Relaxed structures from a DFT study of these cases:
- an O vacancy with added H and F near the interface of amorphous SiO2 on amorphous InGaZnO4 (model 2)
- an O vacancy near the interface of amorphous SiO2 on amorphous InGaZnO4 (model 2)

They can include metastable forms and reference structures, such as a clean host or a free molecule. Learned potentials proposed many of the starting structures, and made any amorphous part.

A periodic cell (FGa20HIn20O149Si35Zn20), relaxed in r2SCAN:
246
Lattice="11 0 0 0 11 0 0 0 26.7144" pbc="T T T"
O 6.977 1.445 0.148
In 8.391 5.776 0.089
In 10.99 9.034 0.073
Zn 9.019 1.156 0.233
O 3.518 9.062 0.152
O 7.24 3.946 0.533
Zn 10.72 3.513 0.617
O 6.706 6.908 0.744
O 6.799 9.485 0.913
Zn 5.894 0.173 0.994
O 9.741 10.546 0.997
Ga 2.538 10.526 1.109
Zn 2.661 7.569 1.246
O 9.731 7.811 1.305
Zn 2.344 2.552 1.732
O 3.955 6.247 1.694
O 4.224 0.05 1.802
O 9.53 2.405 1.787
O 1.442 9.178 1.822
O 1.009 4.074 2.02
O 9.069 5.325 2.094
O 1.618 0.85 2.164
In 8.487 9.229 2.276
Zn 10.701 6.555 2.36
Zn 10.556 0.729 2.451
In 7.885 3.433 2.587
In 5.718 6.662 2.596
O 1.483 6.834 2.946
O 3.529 3.329 2.964
In 2.835 5.246 3.193
O 6.592 1.994 3.36
O 7.464 7.639 3.463
Ga 4.555 10.265 3.47
O 8.929 10.82 3.545
O 6.744 5.065 3.644
Ga 1.623 8.588 3.648
O 3.529 8.757 3.723
In 0.053 3.611 3.801
Ga 8.485 5.98 3.838
O 6.354 10.184 3.769
Zn 4.808 2.394 4.022
Zn 1.909 0.828 4.271
O 0.154 1.639 4.254
Ga 7.351 0.666 4.435
O 9.136 4.066 4.405
O 4.433 6.259 4.419
O 10.062 6.73 4.428
O 3.85 0.627 4.498
O 0.908 10.013 4.625
O 1.534 4.638 5.082
Zn 6.87 8.676 5.126
Zn 10.079 0.097 5.155
Ga 5.721 5.141 5.333
Ga 3.712 7.715 5.464
O 1.784 7.775 5.55
O 4.555 3.643 5.596
O 8.622 1.347 5.651
O 5.024 9.007 5.994
Ga 2.756 3.614 6.139
In 0.241 6.327 6.124
O 6.638 6.734 6.131
O 8.299 9.571 6.101
O 6.164 0.961 6.233
O 2.355 1.795 6.291
In 9.026 3.248 6.417
O 7.032 4.222 6.405
In 4.288 0.072 6.52
Ga 1.08 9.477 6.47
O 10.973 10.968 6.937
O 3.964 6.659 7.029
O 9.541 5.31 7.124
Zn 7.851 0.39 7.286
Zn 6.142 2.683 7.26
Ga 7.729 5.797 7.319
O 2.68 9.877 7.271
Ga 0.881 1.48 7.422
O 10.878 3.016 7.424
O 10.858 8.31 7.44
Zn 5.549 7.731 7.513
Ga 9.044 8.835 7.572
O 2.793 4.108 7.901
O 8.035 2.268 8.132
O 1.048 6.083 8.185
Ga 2.955 5.947 8.366
O 8.188 7.412 8.37
O 4.425 0.582 8.598
Zn 10.987 4.494 8.685
O 8.369 10.128 8.781
Zn 3.333 2.5 8.871
O 5.385 3.039 8.994
O 1.664 1.425 9.093
O 7.181 5.24 9.05
O 5.389 8.66 9.12
Ga 0.643 7.801 9.227
In 3.528 9.692 9.184
O 2.557 7.726 9.536
Ga 8.589 2.677 9.816
O 4.162 5.743 9.804
Ga 8.69 6.163 9.827
Ga 5.644 4.63 9.889
O 0.5 9.566 10.017
Zn 9.836 10.566 10.018
O 9.958 1.495 10.17
O 9.468 4.37 10.162
O 10.309 7.056 10.245
In 7.074 8.951 10.255
In 5.252 1.307 10.442
Ga 0.688 1.977 10.527
O 1.02 3.797 10.835
O 3.677 2.627 10.853
O 7.344 2.11 11.096
Ga 3.675 7.057 11.126
O 3.49 10.573 11.075
O 7.853 7.115 11.191
O 6.089 10.575 11.305
O 8.737 9.725 11.517
Ga 2.714 3.893 11.668
O 5.945 4.717 11.704
In 1.553 10.102 11.737
Zn 10.563 4.66 11.92
O 5.242 7.777 12.003
O 0.918 1.096 12.114
O 2.927 5.674 12.205
In 9.643 7.934 12.262
O 2.664 8.251 12.251
In 7.607 0.36 12.451
Zn 6.93 3.368 12.646
In 6.674 6.377 12.785
In 4.368 9.602 12.787
O 10.75 6.285 12.872
Zn 1.47 6.979 13.149
O 0.273 9.075 13.277
O 2.592 3.436 13.448
O 6.178 1.834 13.475
O 10.329 3.443 13.61
O 8.057 4.706 13.565
O 8.114 7.554 13.849
O 2.44 10.446 13.813
O 8.947 0.658 13.883
In 0.968 2.108 13.904
H 5.287 5.677 14.149
In 3.597 5.077 14.219
O 5.586 10.484 14.178
Si 1.116 9.827 14.477
Si 9.175 4.075 14.593
Si 5.596 0.998 14.744
O 0.174 0.061 15.01
O 2.279 6.504 15.029
O 4.143 1.549 15.217
Si 9.534 10.932 15.165
O 9.082 9.402 15.346
Si 8.148 8.094 15.374
O 8.34 2.994 15.472
O 9.861 5.017 15.748
O 4.032 8.327 15.696
O 1.391 8.851 15.732
O 1.637 2.476 15.757
O 6.601 8.318 15.784
O 6.578 1.143 16.039
Si 2.531 7.756 16.036
Si 3.171 2.433 16.142
O 3.893 3.991 16.159
O 9.155 0.712 16.521
Si 7.975 1.813 16.507
O 8.716 7.152 16.539
Si 5.309 7.831 16.564
O 5.185 6.21 16.73
Si 9.395 5.806 17.091
Si 4.701 4.798 17.368
O 2.566 7.488 17.624
O 3.193 1.954 17.674
O 5.956 3.942 17.834
O 7.93 2.356 18.026
O 8.329 4.978 17.974
F 5.314 8.46 18.004
O 10.566 6.221 18.13
O 0.759 0.794 18.406
Si 7.409 3.787 18.538
O 3.696 4.95 18.597
Si 2.034 1.782 18.779
O 1.414 3.203 19.237
Si 2.574 7.944 19.187
O 9.877 9.788 19.257
O 2.963 9.489 19.424
Si 10.86 0.07 19.562
Si 10.859 6.575 19.695
O 1.118 7.575 19.755
O 2.896 1.104 19.977
O 3.628 7.086 20.045
O 7.34 3.817 20.145
Si 3.823 5.497 20.127
O 9.922 1.153 20.344
O 9.686 7.437 20.43
O 0.152 5.173 20.476
Si 2.559 10.623 20.521
Si 1.28 4.01 20.636
Si 9.295 9.004 20.604
O 0.961 10.541 20.641
O 5.284 5.282 20.708
O 2.69 4.739 20.984
O 7.705 9.068 20.97
Si 6.482 4.447 21.371
Si 9.402 0.609 21.792
O 1.003 2.897 21.78
O 9.828 9.996 21.835
O 7.78 0.558 21.906
O 3.206 10.472 21.963
O 7.356 5.454 22.249
Si 7.252 10.029 22.231
O 5.817 3.27 22.251
O 5.662 9.891 22.331
O 10.056 1.54 22.933
Si 4.4 10.614 23.02
Si 0.48 2.286 23.176
O 4.853 1.115 23.387
O 9.629 4.994 23.406
O 8.803 7.406 23.366
Si 8.262 5.876 23.519
Si 5.281 2.644 23.62
O 7.856 9.744 23.718
O 1.392 1.23 24.027
O 3.93 3.377 24.196
O 0.49 3.496 24.232
O 0.94 6.023 24.292
Si 8.872 8.664 24.387
O 3.88 9.917 24.372
Si 10.783 4.905 24.507
O 6.444 2.83 24.749
O 3.219 7.354 24.82
O 10.314 9.158 24.844
O 7.553 5.629 24.921
Si 2.053 6.387 25.409
Si 3.998 8.67 25.381
O 5.582 8.339 25.46
Si 1.202 1.275 25.655
Si 3.452 3.534 25.731
O 8.159 8.181 25.795
O 2.746 4.97 25.936
O 10.232 4.913 26.054
O 10.779 1.838 26.189
O 2.371 2.371 26.264
O 1.53 10.817 26.266
Si 6.362 2.908 26.372
O 1.298 7.161 26.61
Si 6.738 8.257 26.554
O 4.756 3.182 26.675

A periodic cell (FGa20HIn20O149Si35Zn20), relaxed in r2SCAN:
246
Lattice="11 0 0 0 11 0 0 0 26.7144" pbc="T T T"
In 0.023 9.029 0.028
In 8.448 5.816 0.093
O 3.538 9.056 0.106
Zn 9.06 1.158 0.235
O 7.027 1.465 0.184
Zn 10.766 3.514 0.615
O 7.263 3.98 0.551
O 6.706 6.919 0.686
O 6.851 9.498 0.882
Zn 5.946 0.182 1.011
O 9.785 10.535 0.97
Ga 2.573 10.509 1.077
Zn 2.706 7.562 1.229
O 9.753 7.787 1.237
Zn 2.39 2.532 1.749
O 3.998 6.235 1.668
O 4.26 0.03 1.773
O 9.584 2.402 1.778
O 1.475 9.164 1.792
O 1.065 4.053 2.013
O 1.656 0.828 2.132
O 9.123 5.329 2.076
In 8.536 9.231 2.249
Zn 10.745 6.57 2.334
Zn 10.601 0.721 2.443
In 7.949 3.446 2.586
In 5.771 6.65 2.562
O 1.533 6.825 2.919
O 3.579 3.316 2.972
In 2.885 5.238 3.172
O 6.658 2.004 3.351
O 7.517 7.646 3.414
Ga 4.62 10.258 3.448
O 8.994 10.83 3.52
O 6.807 5.078 3.64
Ga 1.678 8.578 3.618
O 3.589 8.749 3.673
O 6.426 10.202 3.73
In 0.119 3.593 3.809
Ga 8.544 5.993 3.824
Zn 4.881 2.398 4.015
Zn 1.979 0.794 4.223
O 0.233 1.617 4.25
Ga 7.423 0.681 4.426
O 9.2 4.08 4.389
O 4.504 6.259 4.388
O 10.12 6.771 4.381
O 3.919 0.626 4.465
O 0.973 9.999 4.605
Zn 10.13 0.079 5.146
O 1.611 4.627 5.07
Zn 6.949 8.69 5.083
Ga 5.785 5.17 5.332
Ga 3.793 7.726 5.41
O 1.869 7.765 5.521
O 8.699 1.372 5.647
O 4.631 3.647 5.603
O 5.084 9.036 5.942
O 8.399 9.567 6.042
Ga 2.835 3.582 6.093
In 0.282 6.338 6.09
O 6.739 6.799 6.118
O 6.235 0.979 6.226
O 2.471 1.761 6.278
In 9.095 3.297 6.423
O 7.076 4.264 6.413
Ga 1.172 9.442 6.441
In 4.347 0.109 6.506
O 0.035 10.914 6.932
O 4.103 6.653 6.97
O 9.594 5.354 7.057
Zn 7.92 0.451 7.28
Zn 6.196 2.709 7.261
O 10.996 2.974 7.313
Ga 7.811 5.847 7.295
O 2.753 9.886 7.254
Ga 0.976 1.415 7.359
O 10.955 8.283 7.436
Zn 5.624 7.806 7.478
Ga 9.166 8.869 7.51
O 2.796 4.089 7.888
O 8.1 2.337 8.133
O 1.216 6.138 8.133
Ga 3.109 5.979 8.31
O 8.364 7.47 8.446
Zn 0.764 4.256 8.491
O 4.494 0.602 8.617
O 8.507 10.185 8.713
Zn 3.426 2.477 8.923
O 5.424 3.026 9.013
O 7.22 5.334 9.018
O 1.727 1.416 9.056
O 5.497 8.712 9.107
Ga 0.773 7.753 9.221
In 3.598 9.727 9.17
O 2.705 7.746 9.578
O 4.27 5.72 9.741
Ga 8.654 2.739 9.82
Ga 8.796 6.116 9.809
Ga 5.739 4.623 9.855
Zn 10.061 10.565 9.857
O 0.674 9.51 9.984
In 7.292 8.919 10.123
O 9.988 1.498 10.158
O 9.377 4.389 10.328
O 10.562 6.875 10.37
In 5.283 1.275 10.535
Ga 0.733 1.985 10.479
O 1.146 3.836 10.459
O 3.698 2.66 10.972
O 7.411 2.091 11.115
Ga 3.776 7.022 11.062
O 3.608 10.662 11.097
O 8.055 7.106 11.224
Zn 10.927 5.077 11.363
O 9.032 9.675 11.415
O 6.318 10.494 11.37
Ga 2.732 3.995 11.681
O 6.001 4.683 11.685
In 1.653 10.072 11.766
O 5.366 7.63 11.926
O 0.848 0.982 12.009
O 2.823 5.782 12.042
In 8.052 0.375 12.206
In 9.764 7.883 12.347
O 2.862 8.432 12.391
In 4.754 9.552 12.502
Zn 6.783 3.246 12.652
In 6.813 6.276 12.709
O 10.973 6.136 13.005
O 1.715 3.606 13.149
Zn 1.789 7.045 13.177
O 5.967 1.7 13.387
O 0.33 9.053 13.38
O 7.838 4.494 13.795
In 0.924 1.828 13.902
O 8.187 7.389 13.936
O 10.144 3.122 14.004
O 1.96 10.949 14.245
O 8.119 10.903 14.168
O 4.516 10.744 14.341
H 3.506 10.768 14.448
In 0.662 4.79 14.549
F 5.292 6.264 14.564
Si 5.164 1.258 14.684
Si 0.788 9.922 14.69
Si 8.894 3.78 14.786
O 3.835 2.163 14.96
O 10.602 10.963 15.148
O 1.751 6.508 15.174
Si 9.024 10.582 15.425
Si 7.976 7.832 15.478
O 3.747 8.145 15.513
O 1.41 3.098 15.655
O 6.403 8.287 15.656
O 8.107 2.778 15.757
O 9.757 4.852 15.821
Si 5.111 7.345 15.77
O 9.019 9.005 15.809
O 1.26 8.993 15.918
O 6.03 1.2 16.058
Si 2.955 2.909 16.097
Si 2.256 7.734 16.097
O 3.653 4.342 16.398
O 8.174 6.686 16.608
O 8.499 0.371 16.726
Si 7.472 1.609 16.678
O 5.016 6.483 17.109
Si 9.222 5.615 17.206
O 2.89 1.97 17.4
O 6.045 4.163 17.524
Si 4.655 4.95 17.506
O 2.441 7.46 17.666
O 10.386 6.313 18.084
O 7.387 2.133 18.206
O 8.528 4.542 18.166
O 0.596 0.866 18.367
Si 7.205 3.697 18.555
Si 1.913 1.819 18.668
O 3.977 4.814 18.942
O 1.389 3.257 19.194
Si 2.471 7.929 19.22
O 9.845 9.802 19.258
O 2.871 9.476 19.419
Si 10.774 0.119 19.566
Si 10.732 6.576 19.678
O 2.881 1.108 19.754
O 1.019 7.537 19.784
O 6.873 3.954 20.086
O 3.556 7.106 20.064
O 9.816 1.177 20.352
O 10.985 5.134 20.387
Si 3.76 5.544 20.371
O 9.58 7.451 20.415
Si 2.527 10.693 20.449
Si 1.159 4.02 20.613
Si 9.237 9.028 20.599
O 0.931 10.661 20.619
O 7.649 9.109 20.949
O 2.486 4.837 21.05
O 5.052 5.441 21.291
Si 6.33 4.489 21.512
O 0.908 2.862 21.717
Si 9.344 0.621 21.816
O 9.795 10.011 21.82
O 7.726 0.571 21.937
O 3.22 10.65 21.876
Si 7.201 10.037 22.237
O 5.824 3.183 22.303
O 7.43 5.367 22.251
O 5.613 9.884 22.314
O 10.023 1.534 22.951
Si 4.358 10.616 23.006
Si 0.461 2.269 23.16
O 8.795 7.408 23.318
O 9.704 5.023 23.382
O 4.87 1.058 23.515
Si 8.314 5.86 23.512
Si 5.298 2.598 23.692
O 7.837 9.731 23.699
O 1.387 1.213 23.994
O 3.951 3.359 24.225
O 0.53 3.49 24.196
O 1.01 6.004 24.278
O 3.764 9.818 24.262
Si 8.877 8.658 24.352
Si 10.84 4.903 24.499
O 6.472 2.827 24.791
O 3.31 7.27 24.834
O 10.323 9.151 24.794
O 7.624 5.611 24.918
Si 4.014 8.647 25.341
Si 2.105 6.353 25.417
O 5.618 8.428 25.408
Si 1.219 1.257 25.632
Si 3.474 3.505 25.761
O 8.178 8.174 25.758
O 2.75 4.929 25.972
O 10.283 4.909 26.039
O 10.803 1.839 26.159
O 1.543 10.795 26.234
O 2.4 2.327 26.251
Si 6.395 2.92 26.414
Si 6.759 8.28 26.52
O 1.339 7.161 26.585
O 4.779 3.165 26.705

A periodic cell (FGa20HIn20O149Si35Zn20, charge -1, net moment 1 μB), relaxed in r2SCAN:
246
Lattice="11 0 0 0 11 0 0 0 26.7144" pbc="T T T"
O 6.973 1.447 0.125
In 8.403 5.799 0.108
In 10.987 9.024 0.065
O 3.506 9.056 0.141
Zn 9.014 1.141 0.224
O 7.237 3.955 0.52
Zn 10.708 3.503 0.622
O 6.703 6.926 0.736
O 6.798 9.505 0.908
Zn 5.912 0.207 1.05
O 9.739 10.53 0.984
Ga 2.531 10.523 1.104
Zn 2.653 7.564 1.25
O 9.715 7.777 1.268
Zn 2.329 2.548 1.749
O 3.951 6.244 1.686
O 4.217 0.042 1.798
O 9.508 2.387 1.762
O 1.43 9.173 1.81
O 0.997 4.061 2.017
O 9.062 5.312 2.097
O 1.605 0.843 2.15
In 8.488 9.211 2.271
Zn 10.688 6.548 2.371
Zn 10.542 0.728 2.451
In 7.877 3.426 2.581
In 5.711 6.666 2.595
O 3.552 3.335 2.931
O 1.478 6.831 2.934
In 2.838 5.243 3.196
O 6.58 1.965 3.319
O 7.464 7.633 3.459
Ga 4.543 10.255 3.47
O 8.925 10.811 3.533
O 6.73 5.057 3.639
Ga 1.613 8.584 3.646
O 3.519 8.749 3.711
In 0.057 3.623 3.825
Ga 8.474 5.967 3.847
O 6.345 10.174 3.761
Zn 4.804 2.387 4.011
O 0.145 1.637 4.242
Zn 1.896 0.821 4.272
Ga 7.342 0.657 4.424
O 9.118 4.059 4.4
O 4.427 6.257 4.422
O 10.056 6.726 4.419
O 3.838 0.625 4.489
O 0.896 10.011 4.62
O 1.552 4.639 5.082
Zn 6.863 8.668 5.124
Zn 10.071 0.094 5.152
Ga 5.716 5.136 5.332
Ga 3.705 7.71 5.466
O 1.78 7.778 5.543
O 8.612 1.343 5.638
O 4.559 3.628 5.589
O 5.014 9.006 5.989
Ga 2.762 3.605 6.142
In 0.241 6.323 6.121
O 6.634 6.733 6.134
O 8.292 9.567 6.097
O 6.155 0.959 6.223
O 2.351 1.785 6.293
In 9.017 3.243 6.414
O 7.023 4.221 6.413
In 4.275 0.076 6.517
Ga 1.073 9.473 6.469
O 10.965 10.965 6.938
O 3.958 6.658 7.037
O 9.534 5.306 7.136
Zn 7.839 0.386 7.276
Zn 6.13 2.678 7.262
Ga 7.72 5.795 7.328
O 2.671 9.875 7.271
Ga 0.877 1.475 7.426
O 10.872 3.01 7.42
O 10.855 8.305 7.444
Zn 5.541 7.736 7.515
Ga 9.043 8.832 7.567
O 2.801 4.097 7.904
O 8.032 2.262 8.13
O 1.05 6.081 8.196
Ga 2.955 5.935 8.372
O 8.184 7.415 8.381
O 4.418 0.582 8.599
Zn 10.963 4.502 8.663
O 8.372 10.131 8.776
Zn 3.336 2.49 8.877
O 5.39 3.031 9.005
O 1.657 1.423 9.101
O 7.178 5.241 9.065
O 5.385 8.659 9.129
Ga 0.647 7.795 9.23
In 3.521 9.69 9.183
O 2.562 7.72 9.55
Ga 8.591 2.68 9.81
O 4.157 5.73 9.817
Ga 8.692 6.164 9.833
Ga 5.642 4.622 9.899
O 0.518 9.565 10.015
Zn 9.856 10.563 9.994
O 9.954 1.493 10.183
O 9.469 4.372 10.168
In 7.086 8.955 10.244
O 10.313 7.058 10.258
In 5.245 1.29 10.45
Ga 0.684 1.981 10.534
O 3.675 2.623 10.862
O 1.021 3.794 10.866
O 7.353 2.116 11.102
Ga 3.673 7.062 11.126
O 3.5 10.583 11.079
O 7.859 7.117 11.202
O 6.103 10.564 11.331
O 8.762 9.73 11.511
Ga 2.72 3.897 11.674
O 5.936 4.713 11.721
In 1.561 10.106 11.743
Zn 10.565 4.669 11.92
O 5.237 7.765 12.018
O 0.912 1.095 12.122
O 2.922 5.681 12.214
In 9.651 7.937 12.262
O 2.668 8.261 12.264
In 7.656 0.376 12.421
Zn 6.926 3.362 12.651
In 6.678 6.378 12.786
In 4.392 9.61 12.776
O 10.749 6.285 12.892
Zn 1.469 6.988 13.148
O 0.278 9.077 13.296
O 6.204 1.815 13.486
O 2.614 3.44 13.461
O 10.33 3.437 13.622
O 8.052 4.699 13.586
O 2.441 10.464 13.824
O 8.939 0.648 13.915
In 0.985 2.115 13.903
O 8.114 7.559 13.863
In 3.611 5.094 14.209
H 5.297 5.69 14.179
O 5.56 10.47 14.22
Si 1.124 9.836 14.487
Si 9.178 4.067 14.601
Si 5.605 0.989 14.751
O 0.179 0.062 15.034
O 2.287 6.508 15.039
O 4.16 1.571 15.219
Si 9.542 10.925 15.187
Si 8.155 8.094 15.387
O 9.102 9.392 15.38
O 8.35 2.99 15.496
O 4.042 8.328 15.717
O 1.406 8.861 15.746
O 1.645 2.485 15.764
O 9.87 5.01 15.757
O 6.615 8.335 15.815
Si 2.539 7.759 16.042
O 6.58 1.138 16.056
Si 3.182 2.45 16.137
O 3.901 4.007 16.166
O 9.157 0.703 16.546
Si 7.978 1.804 16.519
O 8.711 7.139 16.55
Si 5.32 7.841 16.583
O 5.206 6.221 16.757
Si 9.403 5.798 17.094
Si 4.71 4.806 17.375
O 2.567 7.484 17.632
O 3.206 1.967 17.671
O 5.961 3.947 17.848
O 7.926 2.348 18.042
O 8.347 4.968 17.989
F 5.315 8.469 18.026
O 10.576 6.222 18.129
O 0.767 0.801 18.395
Si 7.415 3.783 18.547
O 3.701 4.955 18.602
Si 2.041 1.791 18.768
O 1.417 3.21 19.23
Si 2.576 7.946 19.19
O 9.885 9.791 19.243
O 2.966 9.492 19.424
Si 10.865 0.076 19.547
Si 10.863 6.578 19.693
O 1.12 7.582 19.762
O 2.9 1.111 19.968
Si 3.826 5.5 20.131
O 3.626 7.09 20.055
O 7.346 3.821 20.155
O 9.923 1.159 20.324
O 9.686 7.442 20.421
O 0.157 5.177 20.476
Si 2.561 10.632 20.515
Si 1.283 4.01 20.633
Si 9.297 9.011 20.589
O 0.963 10.551 20.631
O 5.288 5.289 20.71
O 7.705 9.076 20.95
O 2.694 4.738 20.986
Si 6.481 4.448 21.377
Si 9.398 0.617 21.771
O 1.002 2.893 21.768
O 9.828 10.005 21.816
O 7.776 0.565 21.875
O 3.208 10.485 21.956
O 5.807 3.265 22.239
Si 7.251 10.038 22.211
O 7.346 5.451 22.264
O 5.661 9.893 22.313
O 10.047 1.548 22.913
Si 4.402 10.614 23.015
Si 0.475 2.286 23.167
O 4.865 1.111 23.386
O 9.63 5.012 23.401
O 8.784 7.421 23.352
Si 8.26 5.887 23.527
Si 5.28 2.645 23.617
O 7.863 9.764 23.694
O 1.383 1.227 24.013
O 3.925 3.371 24.183
O 0.483 3.499 24.214
O 0.944 6.02 24.28
Si 8.866 8.678 24.377
O 3.875 9.91 24.356
Si 10.782 4.908 24.505
O 6.447 2.846 24.734
O 3.223 7.351 24.803
O 10.315 9.155 24.826
O 7.566 5.647 24.933
Si 2.058 6.385 25.398
Si 3.994 8.668 25.375
O 5.579 8.349 25.451
Si 1.199 1.271 25.646
Si 3.449 3.527 25.723
O 8.147 8.215 25.78
O 2.748 4.968 25.919
O 10.234 4.91 26.048
O 10.773 1.833 26.168
O 2.367 2.367 26.243
O 1.532 10.813 26.25
Si 6.365 2.915 26.362
O 1.302 7.161 26.593
Si 6.732 8.277 26.553
O 4.757 3.18 26.656

A periodic cell (FGa20HIn20O149Si35Zn20, charge +2), relaxed in r2SCAN:
246
Lattice="11 0 0 0 11 0 0 0 26.7144" pbc="T T T"
O 4.77 3.171 0.02
In 0.017 9.028 0.028
In 8.425 5.791 0.073
O 3.544 9.059 0.131
Zn 9.051 1.167 0.243
O 7.019 1.461 0.214
Zn 10.773 3.518 0.611
O 7.263 3.965 0.567
O 6.704 6.898 0.706
Zn 5.909 0.143 0.941
O 6.834 9.473 0.9
O 9.773 10.542 0.978
Ga 2.57 10.504 1.085
Zn 2.709 7.564 1.234
O 9.768 7.805 1.273
Zn 2.402 2.535 1.723
O 3.987 6.232 1.696
O 4.254 0.042 1.79
O 9.614 2.416 1.835
O 1.482 9.163 1.822
O 1.075 4.069 2.018
O 9.118 5.341 2.093
O 1.647 0.833 2.15
In 8.534 9.23 2.242
Zn 10.758 6.559 2.317
Zn 10.609 0.705 2.432
In 7.951 3.461 2.591
In 5.77 6.643 2.57
O 1.52 6.817 2.97
O 3.514 3.283 3.056
In 2.871 5.229 3.177
O 6.666 2.036 3.401
O 7.505 7.655 3.434
Ga 4.618 10.271 3.457
O 9.008 10.819 3.532
Ga 1.674 8.577 3.63
O 6.815 5.084 3.664
O 3.586 8.759 3.714
In 0.103 3.559 3.773
Ga 8.549 6.014 3.826
O 6.418 10.213 3.771
Zn 4.882 2.399 4.036
Zn 1.987 0.78 4.187
O 0.26 1.615 4.322
Ga 7.454 0.678 4.391
O 9.22 4.084 4.419
O 4.502 6.251 4.406
O 10.106 6.786 4.432
O 3.908 0.627 4.493
O 0.973 9.989 4.638
O 1.579 4.604 5.122
Zn 6.932 8.692 5.089
Zn 10.149 0.08 5.154
Ga 5.787 5.164 5.341
Ga 3.794 7.721 5.419
O 4.633 3.646 5.643
O 1.867 7.757 5.569
O 8.688 1.35 5.657
O 5.075 9.032 5.982
Ga 2.833 3.572 6.112
In 0.295 6.305 6.09
O 6.74 6.788 6.149
O 8.378 9.556 6.069
O 6.209 0.979 6.3
O 2.512 1.753 6.39
In 9.102 3.279 6.419
O 7.085 4.246 6.424
In 4.33 0.115 6.529
Ga 1.177 9.425 6.461
O 4.105 6.644 6.982
O 0.022 10.89 6.975
O 9.61 5.343 7.118
Zn 7.901 0.415 7.262
Zn 6.189 2.707 7.282
Ga 7.813 5.817 7.296
O 2.743 9.899 7.294
Ga 0.968 1.394 7.378
O 10.963 2.936 7.391
Zn 5.62 7.797 7.491
O 10.963 8.277 7.491
Ga 9.17 8.843 7.506
O 2.789 4.064 7.925
O 8.12 2.312 8.138
O 1.234 6.125 8.169
Ga 3.123 5.945 8.307
Zn 0.761 4.245 8.51
O 8.358 7.47 8.471
O 4.465 0.61 8.683
O 8.529 10.178 8.719
Zn 3.385 2.421 8.932
O 5.428 3.006 9.047
O 7.25 5.291 9.028
O 1.633 1.373 9.12
O 5.519 8.722 9.117
Ga 0.806 7.742 9.236
In 3.612 9.724 9.186
O 2.733 7.765 9.59
O 4.303 5.742 9.727
Ga 8.621 2.765 9.807
Ga 8.829 6.095 9.787
Zn 10.145 10.511 9.753
Ga 5.742 4.613 9.856
O 0.74 9.504 10.026
In 7.322 8.883 10.106
O 9.401 4.372 10.331
O 9.85 1.422 10.36
O 10.584 6.867 10.381
Ga 0.65 1.965 10.532
O 1.112 3.796 10.493
In 5.277 1.294 10.6
O 3.669 2.641 10.962
O 7.36 2.135 11.093
Ga 3.793 7.018 11.058
O 3.657 10.658 11.126
O 8.077 7.079 11.199
O 9.078 9.608 11.34
Zn 10.934 5.058 11.398
O 6.394 10.509 11.351
Ga 2.72 3.967 11.698
O 5.973 4.683 11.686
In 1.709 10.087 11.817
O 5.41 7.647 11.883
In 8.247 0.424 11.952
O 0.831 0.968 12.049
O 2.82 5.766 12.005
In 9.786 7.846 12.329
O 2.911 8.411 12.383
In 4.823 9.545 12.477
Zn 6.753 3.247 12.686
In 6.833 6.258 12.679
O 10.998 6.129 13.009
O 1.737 3.592 13.183
Zn 1.832 7.02 13.185
O 5.765 1.747 13.257
O 0.325 9.02 13.335
O 7.876 4.524 13.695
O 8.316 0.251 13.949
In 0.946 1.803 13.946
O 8.198 7.396 13.86
O 10.165 3.153 13.996
O 2.023 10.844 14.13
O 4.553 10.691 14.281
H 3.536 10.678 14.385
F 5.305 6.281 14.464
Si 5.107 1.253 14.617
In 0.675 4.776 14.586
Si 0.819 9.881 14.64
Si 8.905 3.836 14.742
O 3.738 2.055 14.975
O 10.705 0.022 15.059
O 1.768 6.491 15.165
Si 9.081 10.742 15.241
Si 7.99 7.909 15.386
O 3.748 8.131 15.457
O 6.4 8.303 15.546
O 8.988 9.154 15.539
O 8.035 2.887 15.683
O 1.38 3.057 15.676
Si 5.122 7.339 15.7
O 9.744 4.915 15.778
O 6.05 1.223 15.934
O 1.253 8.965 15.881
Si 2.931 2.874 16.124
Si 2.274 7.724 16.092
O 3.65 4.313 16.328
O 8.538 0.469 16.559
Si 7.47 1.672 16.588
O 8.263 6.836 16.557
O 5.053 6.446 17.013
Si 9.215 5.684 17.179
O 2.882 1.984 17.449
Si 4.613 4.944 17.468
O 5.964 4.107 17.568
O 2.486 7.485 17.654
O 7.421 2.147 18.126
O 8.439 4.625 18.081
O 10.39 6.312 18.082
O 0.585 0.876 18.39
Si 7.194 3.696 18.536
Si 1.895 1.829 18.715
O 3.857 4.89 18.864
O 1.366 3.27 19.221
Si 2.48 7.955 19.22
O 9.818 9.821 19.266
O 2.869 9.504 19.408
Si 10.76 0.125 19.589
Si 10.733 6.593 19.682
O 1.017 7.559 19.746
O 2.862 1.126 19.802
O 6.939 3.888 20.09
O 3.552 7.136 20.082
Si 3.746 5.562 20.338
O 9.812 1.186 20.381
O 10.99 5.161 20.404
O 9.578 7.465 20.411
Si 2.515 10.694 20.469
Si 1.157 4.042 20.639
Si 9.223 9.039 20.61
O 0.918 10.649 20.629
O 7.638 9.11 20.969
O 2.498 4.847 21.057
O 5.088 5.415 21.17
Si 6.347 4.469 21.484
Si 9.338 0.623 21.842
O 0.903 2.894 21.752
O 9.786 10.013 21.836
O 3.201 10.62 21.897
O 7.721 0.57 21.974
O 7.425 5.366 22.235
O 5.811 3.2 22.313
O 5.605 9.884 22.341
Si 7.193 10.034 22.26
O 10.024 1.534 22.979
Si 4.346 10.617 23.02
Si 0.456 2.279 23.183
O 8.794 7.39 23.334
O 9.687 5.001 23.399
O 4.843 1.07 23.512
Si 8.298 5.845 23.507
Si 5.284 2.602 23.694
O 7.824 9.712 23.725
O 1.385 1.22 24.019
O 3.943 3.368 24.244
O 0.521 3.486 24.241
O 0.988 6.009 24.304
O 3.766 9.835 24.296
Si 8.87 8.642 24.363
Si 10.824 4.901 24.513
O 6.454 2.81 24.807
O 10.312 9.145 24.81
O 7.592 5.592 24.909
O 3.287 7.278 24.86
Si 2.087 6.354 25.437
O 5.609 8.408 25.426
Si 4.007 8.649 25.354
Si 1.213 1.26 25.65
Si 3.468 3.513 25.776
O 8.179 8.145 25.78
O 2.737 4.932 26
O 10.267 4.914 26.06
O 10.8 1.837 26.2
O 2.397 2.329 26.286
O 1.531 10.796 26.26
Si 6.382 2.912 26.425
Si 6.754 8.255 26.527
O 1.327 7.156 26.62
